Relaxed structures from a DFT study of gaseous ZnMe(StBu); name: (tert-butanethiolato)(methyl)zinc

They can include metastable forms and fragments. An ion may have rearranged or come apart. Learned potentials proposed many of the starting structures.

The neutral form of ZnMe(StBu) (5 C, 12 H, 1 S and 1 Zn atoms, singlet), relaxed in ωB97X-D3(BJ):
19
pbc="F F F"
Zn 0.984 -1.324 -1.37
C 2.683 -2.248 -1.252
H 3.493 -1.654 -1.705
H 2.953 -2.442 -0.201
H 2.643 -3.219 -1.772
C -2.196 1.393 0.188
C -0.893 0.587 0.124
C -0.847 -0.422 1.275
C 0.309 1.534 0.2
S -0.915 -0.292 -1.498
H -3.07 0.728 0.122
H -2.252 1.949 1.139
H -2.251 2.115 -0.641
H -0.91 0.098 2.247
H 0.094 -0.998 1.268
H -1.682 -1.136 1.205
H 0.312 2.234 -0.649
H 0.283 2.117 1.137
H 1.262 0.977 0.183

The cation of ZnMe(StBu) (5 C, 12 H, 1 S and 1 Zn atoms, charge +1, doublet), relaxed in ωB97X-D3(BJ):
19
pbc="F F F"
Zn 1.062 -1.319 -1.35
C 2.703 -2.297 -1.158
H 3.443 -1.933 -1.887
H 3.106 -2.167 -0.143
H 2.521 -3.367 -1.337
C -2.24 1.409 0.239
C -0.922 0.641 0.108
C -0.811 -0.483 1.148
C 0.293 1.583 0.164
S -0.887 -0.117 -1.553
H -3.107 0.737 0.16
H -2.273 1.893 1.227
H -2.327 2.191 -0.529
H -0.888 -0.036 2.151
H 0.161 -1.006 1.102
H -1.621 -1.222 1.048
H 0.266 2.345 -0.63
H 0.27 2.108 1.132
H 1.252 1.04 0.109

The anion of ZnMe(StBu) (5 C, 12 H, 1 S and 1 Zn atoms, charge -1, doublet), relaxed in ωB97X-D3(BJ):
19
pbc="F F F"
Zn 0.748 -1.516 -2.139
C 2.393 -1.781 -0.966
H 3.103 -0.948 -1.135
H 2.164 -1.808 0.116
H 2.917 -2.716 -1.227
C -2.018 1.415 0.325
C -0.843 0.473 0.027
C -0.828 -0.661 1.058
C 0.471 1.26 0.101
S -1.095 -0.207 -1.663
H -2.975 0.872 0.266
H -1.924 1.852 1.338
H -2.051 2.236 -0.409
H -0.706 -0.262 2.084
H 0.001 -1.356 0.857
H -1.768 -1.234 1.014
H 0.473 2.073 -0.643
H 0.609 1.702 1.106
H 1.329 0.605 -0.111
